Relaxed crystal structures

TlV2Se2 (I4/mmm), relaxed in PBEsol:
{"group": "I4/mmm", "cell": {"a": 3.62, "c": 15.265}, "sites": [["Tl", "2a", 0, 0, 0], ["V", "4d", 0, 0.5, 0.25], ["Se", "4e", 0, 0, 0.3616]]}

TlCo2Te2 (I4/mmm), relaxed in PBEsol:
{"group": "I4/mmm", "cell": {"a": 3.711, "c": 15.762}, "sites": [["Tl", "2a", 0, 0, 0], ["Co", "4d", 0, 0.5, 0.25], ["Te", "4e", 0, 0, 0.3524]]}
